Relaxed surfaces of LiAlH4 (P2/c)

Miller indices refer to the conventional cell with roughly a = 4.3 Å, b = 5.2 Å, c = 4.5 Å, beta = 90.5°. A slab's termination, or an adsorbate's site, needn't be the most stable one. Unless it was free, the lattice is the bulk crystal's, which may come from another functional.

A (11-1) slab (8 Al, 32 H and 8 Li atoms), relaxed in r2SCAN:
48
Lattice="6.0843 0 0 -2.8964 6.071 0 0 0 24.3462" pbc="T T F"
H 1.859 4.569 7.044
H -0.487 4.377 7.124
H 4.004 2.472 7.435
H 2.541 0.499 7.83
Li 2.266 2.745 7.774
H 0.438 2.17 7.907
Al 0.786 5.388 7.978
Al -0.869 3.188 8.238
Li 0.659 0.278 8.379
H 4.87 0.244 8.742
H -2.042 4.456 8.967
H 0.406 4.301 9.21
H 2.513 2.677 9.746
H -1.192 2.591 9.866
H 0.885 0.829 10.204
Li 5.13 0.731 10.545
Al 3.694 3.793 10.539
H 3.306 0.465 10.763
H 2.476 4.862 10.881
Al 2.103 1.559 11.057
Li 0.667 4.609 11.107
H -1.16 4.504 11.384
H 0.922 2.751 11.707
H 3.297 2.645 11.847
H 5.392 0.973 12.499
H 1.683 0.867 12.64
H 0.869 5.185 12.962
Li -0.958 5.08 13.239
Al 0.502 2.059 13.289
H 3.317 4.828 13.465
H -0.701 3.153 13.584
Li 3.559 2.888 13.801
Al 2.099 5.897 13.807
H 1.72 2.789 14.143
H 3.797 1.028 14.48
H 0.092 0.941 14.6
H -0.698 5.389 15.137
H 1.75 5.233 15.379
H 3.82 3.374 15.604
Li 1.946 3.341 15.968
Al 3.474 0.43 16.108
H 2.167 1.449 16.439
Al -1.077 4.302 16.368
H 0.064 3.119 16.517
Li 0.339 0.873 16.572
H 4.686 1.147 16.911
H 0.196 5.313 17.223
H -2.15 5.12 17.303

A (10-1) slab (8 Al, 32 H and 8 Li atoms), relaxed in r2SCAN:
48
Lattice="5.1486 0 0 0 6.0843 0 0 0 25.9636" pbc="T T F"
H 3.446 1.809 6.718
H 0.472 5.811 7.151
H 0.52 2.085 7.352
Al 4.366 0.705 7.492
Li 3.42 3.606 7.481
H 3.214 5.533 7.561
H 1.942 3.645 8.629
Li 1.73 5.482 8.725
Al 0.858 2.434 8.945
H 4.624 3.611 8.892
H 4.554 1.155 9.107
H 1.898 1.178 9.26
H 3.24 5.188 10.233
H 0.543 5.169 10.475
Li 3.304 0.898 10.588
H 0.565 2.796 10.639
Al 4.329 3.997 10.581
H 3.287 2.747 10.89
H 1.876 0.721 11.856
H 4.596 0.671 12.084
Li 1.799 2.542 12.174
Al 0.812 5.58 12.172
H 4.603 4.389 12.285
H 1.888 4.364 12.498
H 3.261 2.304 13.466
H 0.546 2.279 13.679
Al 4.337 1.087 13.791
Li 3.349 4.125 13.789
H 0.553 5.996 13.879
H 3.273 5.946 14.107
H 1.862 3.92 15.073
H 4.583 3.871 15.325
Al 0.819 2.67 15.383
Li 1.845 5.769 15.376
H 4.606 1.498 15.489
H 1.908 1.479 15.731
H 3.25 5.489 16.704
H 0.595 5.512 16.856
Al 4.29 4.233 17.019
H 0.525 3.056 17.072
Li 3.418 1.185 17.239
H 3.206 3.023 17.335
H 1.934 1.134 18.403
Li 1.729 3.061 18.482
Al 0.782 5.962 18.472
H 4.629 4.582 18.612
H 4.677 0.856 18.812
H 1.702 4.858 19.245
